Relaxed structures: Fm-3m MgO(100) on Pnma BiCuS2(001)

8 cells of MgO(100) on 3 of BiCuS2(001), with [011] along [100]; the film is strained by +4.4% and −1.4% in the plane and −0.7% along its normal. The learned potential PET-MAD placed the film on the substrate, for up to three pairs of terminations. DFT then relaxed up to 6 Å on each side of the interface, with the rest of the substrate held and the rest of the film rigid, and the same atoms of each slab alone.

The interface (24 Bi, 24 Cu, 72 Mg, 72 O and 48 S atoms), relaxed in r2SCAN+rVV10:
240
Lattice="0 6.1787 0 -11.6752 0 0 0 0 60.48" pbc="T T F"
S -8.757 5.334 7.165
S -4.865 5.334 7.165
S -0.973 5.334 7.165
Cu -8.754 1.258 7.86
Cu -4.863 1.258 7.86
Cu -0.971 1.258 7.86
S -10.7 2.244 8.34
S -6.808 2.244 8.34
S -2.916 2.244 8.34
Bi -10.703 4.765 8.863
Bi -6.811 4.765 8.863
Bi -2.92 4.765 8.863
Bi -8.76 1.469 10.841
Bi -4.868 1.469 10.841
Bi -0.976 1.469 10.841
S -8.757 3.982 11.317
S -4.865 3.982 11.317
S -0.973 3.982 11.317
Cu -10.702 4.657 12.378
Cu -6.811 4.657 12.378
Cu -2.919 4.657 12.378
S -10.702 0.754 12.493
S -6.811 0.754 12.493
S -2.919 0.754 12.493
S -10.702 3.844 14.51
S -6.811 3.844 14.51
S -2.919 3.844 14.51
Cu -10.702 1.568 14.625
Cu -6.811 1.568 14.625
Cu -2.919 1.568 14.625
S -8.756 0.854 15.675
S -4.865 0.854 15.675
S -0.973 0.854 15.675
Bi -8.756 4.52 16.208
Bi -4.865 4.52 16.208
Bi -0.973 4.52 16.208
Bi -10.702 1.659 17.987
Bi -6.811 1.659 17.987
Bi -2.919 1.659 17.987
S -10.702 5.324 18.52
S -6.811 5.324 18.52
S -2.919 5.324 18.52
Cu -8.756 4.611 19.57
Cu -4.865 4.611 19.57
Cu -0.973 4.611 19.57
S -8.756 2.335 19.685
S -4.865 2.335 19.685
S -0.973 2.335 19.685
S -8.756 5.424 21.702
S -4.865 5.424 21.702
S -0.973 5.424 21.702
Cu -8.756 1.521 21.817
Cu -4.865 1.521 21.817
Cu -0.973 1.521 21.817
S -10.702 2.235 22.868
S -6.811 2.235 22.868
S -2.919 2.235 22.868
Bi -10.702 4.748 23.4
Bi -6.811 4.748 23.4
Bi -2.919 4.748 23.4
Bi -8.756 1.431 25.179
Bi -4.865 1.431 25.179
Bi -0.973 1.431 25.179
S -8.756 3.944 25.712
S -4.865 3.944 25.712
S -0.973 3.944 25.712
Cu -10.702 4.657 26.762
Cu -6.811 4.657 26.762
Cu -2.919 4.657 26.762
S -10.702 0.754 26.877
S -6.811 0.754 26.877
S -2.919 0.754 26.877
S -10.702 3.844 28.894
S -6.811 3.844 28.894
S -2.919 3.844 28.894
Cu -10.702 1.568 29.009
Cu -6.811 1.568 29.009
Cu -2.919 1.568 29.009
S -4.865 0.854 30.032
S -8.763 0.862 30.056
S -0.967 0.862 30.058
Bi -8.752 4.538 30.579
Bi -4.865 4.539 30.559
Bi -0.977 4.538 30.583
Bi -10.703 1.696 32.388
Bi -6.807 1.72 32.359
Bi -2.925 1.717 32.359
S -10.705 5.404 33.089
S -6.83 5.417 33.05
S -2.896 5.415 33.051
Cu -4.863 4.518 33.548
Cu -8.766 4.513 33.682
Cu -0.965 4.513 33.703
S -8.724 2.33 34.024
S -1.006 2.327 34.024
S -4.867 2.352 34.012
O -9.284 0.876 36.732
O -6.363 0.88 36.712
O -3.429 0.88 36.713
O -0.509 0.876 36.733
Mg -10.734 2.423 36.738
Mg -7.812 2.423 36.716
Mg -4.897 2.425 36.713
Mg -1.98 2.423 36.717
O -9.278 3.999 36.671
O -6.359 3.987 36.689
O -3.434 3.987 36.688
O -0.515 4 36.668
Mg -10.733 5.536 36.738
Mg -7.806 5.535 36.743
Mg -4.897 5.532 36.745
Mg -1.987 5.536 36.743
Mg -9.275 0.887 38.801
Mg -6.356 0.891 38.796
Mg -3.436 0.891 38.796
Mg -0.518 0.887 38.801
O -10.734 2.445 38.798
O -7.818 2.439 38.796
O -4.896 2.435 38.797
O -1.974 2.44 38.796
Mg -9.273 3.982 38.795
Mg -6.355 3.975 38.79
Mg -3.437 3.975 38.79
Mg -0.52 3.982 38.795
O -10.734 5.514 38.81
O -7.815 5.518 38.808
O -4.896 5.52 38.805
O -1.978 5.518 38.808
O -9.275 0.89 40.88
O -6.356 0.889 40.879
O -3.436 0.89 40.879
O -0.518 0.89 40.88
Mg -10.734 2.436 40.879
Mg -7.815 2.435 40.878
Mg -4.896 2.434 40.878
Mg -1.977 2.435 40.878
O -9.274 3.977 40.882
O -6.355 3.976 40.88
O -3.437 3.976 40.88
O -0.519 3.977 40.882
Mg -10.734 5.52 40.881
Mg -7.814 5.521 40.88
Mg -4.896 5.521 40.878
Mg -1.979 5.521 40.88
Mg -9.275 0.889 42.96
Mg -6.356 0.889 42.96
Mg -3.437 0.889 42.96
Mg -0.518 0.889 42.96
O -10.734 2.433 42.96
O -7.815 2.433 42.96
O -4.896 2.433 42.96
O -1.977 2.433 42.96
Mg -9.275 3.978 42.96
Mg -6.356 3.978 42.96
Mg -3.437 3.978 42.96
Mg -0.518 3.978 42.96
O -10.734 5.523 42.96
O -7.815 5.523 42.96
O -4.896 5.523 42.96
O -1.977 5.523 42.96
O -9.275 0.889 45.038
O -6.356 0.889 45.038
O -3.437 0.889 45.038
O -0.518 0.889 45.038
Mg -10.734 2.433 45.038
Mg -7.815 2.433 45.038
Mg -4.896 2.433 45.038
Mg -1.977 2.433 45.038
O -9.275 3.978 45.038
O -6.356 3.978 45.038
O -3.437 3.978 45.038
O -0.518 3.978 45.038
Mg -10.734 5.523 45.038
Mg -7.815 5.523 45.038
Mg -4.896 5.523 45.038
Mg -1.977 5.523 45.038
Mg -9.275 0.889 47.116
Mg -6.356 0.889 47.116
Mg -3.437 0.889 47.116
Mg -0.518 0.889 47.116
O -10.734 2.433 47.116
O -7.815 2.433 47.116
O -4.896 2.433 47.116
O -1.977 2.433 47.116
Mg -9.275 3.978 47.116
Mg -6.356 3.978 47.116
Mg -3.437 3.978 47.116
Mg -0.518 3.978 47.116
O -10.734 5.523 47.116
O -7.815 5.523 47.116
O -4.896 5.523 47.116
O -1.977 5.523 47.116
O -9.277 0.888 49.181
O -6.358 0.888 49.181
O -3.439 0.888 49.181
O -0.52 0.888 49.181
Mg -10.736 2.433 49.197
Mg -7.818 2.433 49.197
Mg -4.899 2.433 49.197
Mg -1.98 2.433 49.197
O -9.277 3.977 49.181
O -6.358 3.977 49.181
O -3.439 3.977 49.181
O -0.52 3.977 49.181
Mg -10.736 5.522 49.197
Mg -7.818 5.522 49.197
Mg -4.899 5.522 49.197
Mg -1.98 5.522 49.197
Mg -9.277 0.889 51.274
Mg -6.358 0.889 51.274
Mg -3.439 0.889 51.274
Mg -0.52 0.889 51.274
O -10.737 2.433 51.256
O -7.818 2.433 51.256
O -4.9 2.433 51.256
O -1.981 2.433 51.256
Mg -9.277 3.978 51.274
Mg -6.358 3.978 51.274
Mg -3.439 3.978 51.274
Mg -0.52 3.978 51.274
O -10.737 5.522 51.256
O -7.818 5.522 51.256
O -4.9 5.522 51.256
O -1.981 5.522 51.256
Mg -10.737 2.433 53.344
Mg -7.818 2.433 53.344
Mg -4.899 2.433 53.344
Mg -1.98 2.433 53.344
Mg -10.737 5.522 53.344
Mg -7.818 5.522 53.344
Mg -4.899 5.522 53.344
Mg -1.98 5.522 53.344
O -9.277 0.888 53.364
O -6.358 0.888 53.364
O -3.439 0.888 53.364
O -0.521 0.888 53.364
O -9.277 3.977 53.364
O -6.358 3.977 53.364
O -3.439 3.977 53.364
O -0.521 3.977 53.364

The strained slab of Fm-3m MgO(100) alone (72 Mg and 72 O atoms), relaxed in r2SCAN+rVV10:
144
Lattice="0 6.1787 0 -11.6752 0 0 0 0 30.24" pbc="T T F"
O -9.273 0.875 6.775
O -6.354 0.875 6.775
O -3.436 0.876 6.775
O -0.517 0.876 6.775
Mg -10.733 2.42 6.818
Mg -7.814 2.42 6.818
Mg -4.895 2.42 6.818
Mg -1.976 2.42 6.818
O -9.273 3.965 6.775
O -6.354 3.965 6.775
O -3.436 3.965 6.775
O -0.517 3.965 6.775
Mg -10.733 5.51 6.818
Mg -7.814 5.51 6.818
Mg -4.895 5.51 6.818
Mg -1.976 5.51 6.818
Mg -9.273 0.875 8.876
Mg -6.354 0.876 8.876
Mg -3.436 0.876 8.876
Mg -0.517 0.876 8.876
O -10.733 2.42 8.884
O -7.814 2.42 8.884
O -4.895 2.42 8.884
O -1.976 2.42 8.884
Mg -9.273 3.965 8.876
Mg -6.354 3.965 8.876
Mg -3.436 3.965 8.876
Mg -0.517 3.965 8.876
O -10.733 5.51 8.884
O -7.814 5.51 8.884
O -4.895 5.51 8.884
O -1.976 5.51 8.884
O -9.273 0.876 10.961
O -6.354 0.876 10.961
O -3.435 0.876 10.961
O -0.517 0.876 10.961
Mg -10.732 2.42 10.962
Mg -7.814 2.42 10.962
Mg -4.895 2.42 10.962
Mg -1.976 2.42 10.962
O -9.273 3.965 10.961
O -6.354 3.965 10.961
O -3.435 3.965 10.961
O -0.517 3.965 10.961
Mg -10.732 5.51 10.962
Mg -7.814 5.51 10.962
Mg -4.895 5.51 10.962
Mg -1.976 5.51 10.962
Mg -9.273 0.876 13.042
Mg -6.354 0.876 13.042
Mg -3.435 0.876 13.042
Mg -0.516 0.876 13.042
O -10.732 2.42 13.042
O -7.813 2.42 13.042
O -4.894 2.42 13.042
O -1.976 2.42 13.042
Mg -9.273 3.965 13.042
Mg -6.354 3.965 13.042
Mg -3.435 3.965 13.042
Mg -0.516 3.965 13.042
O -10.732 5.51 13.042
O -7.813 5.51 13.042
O -4.894 5.51 13.042
O -1.976 5.51 13.042
O -9.273 0.876 15.12
O -6.354 0.876 15.12
O -3.435 0.876 15.12
O -0.516 0.876 15.12
Mg -10.732 2.42 15.12
Mg -7.813 2.42 15.12
Mg -4.894 2.42 15.12
Mg -1.976 2.42 15.12
O -9.273 3.965 15.12
O -6.354 3.965 15.12
O -3.435 3.965 15.12
O -0.516 3.965 15.12
Mg -10.732 5.51 15.12
Mg -7.813 5.51 15.12
Mg -4.894 5.51 15.12
Mg -1.976 5.51 15.12
Mg -9.273 0.876 17.198
Mg -6.354 0.876 17.198
Mg -3.435 0.876 17.198
Mg -0.516 0.876 17.198
O -10.732 2.42 17.198
O -7.813 2.42 17.198
O -4.894 2.42 17.198
O -1.976 2.42 17.198
Mg -9.273 3.965 17.198
Mg -6.354 3.965 17.198
Mg -3.435 3.965 17.198
Mg -0.516 3.965 17.198
O -10.732 5.51 17.198
O -7.813 5.51 17.198
O -4.894 5.51 17.198
O -1.976 5.51 17.198
O -9.275 0.875 19.263
O -6.356 0.875 19.263
O -3.437 0.875 19.263
O -0.518 0.875 19.263
Mg -10.735 2.42 19.279
Mg -7.816 2.42 19.279
Mg -4.897 2.42 19.279
Mg -1.978 2.42 19.279
O -9.275 3.964 19.263
O -6.356 3.964 19.263
O -3.437 3.964 19.263
O -0.518 3.964 19.263
Mg -10.735 5.509 19.279
Mg -7.816 5.509 19.279
Mg -4.897 5.509 19.279
Mg -1.978 5.509 19.279
O -10.735 2.42 21.338
O -7.817 2.42 21.338
O -4.898 2.42 21.338
O -1.979 2.42 21.338
O -10.735 5.509 21.338
O -7.817 5.509 21.338
O -4.898 5.509 21.338
O -1.979 5.509 21.338
Mg -9.275 0.876 21.356
Mg -6.356 0.876 21.356
Mg -3.437 0.876 21.356
Mg -0.518 0.876 21.356
Mg -9.275 3.965 21.356
Mg -6.356 3.965 21.356
Mg -3.437 3.965 21.356
Mg -0.518 3.965 21.356
O -9.275 0.875 23.446
O -6.356 0.875 23.446
O -3.438 0.875 23.446
O -0.519 0.875 23.446
Mg -10.735 2.42 23.425
Mg -7.816 2.42 23.425
Mg -4.897 2.42 23.425
Mg -1.978 2.42 23.425
O -9.275 3.964 23.446
O -6.356 3.964 23.446
O -3.438 3.964 23.446
O -0.519 3.964 23.446
Mg -10.735 5.509 23.425
Mg -7.816 5.509 23.425
Mg -4.897 5.509 23.425
Mg -1.978 5.509 23.425
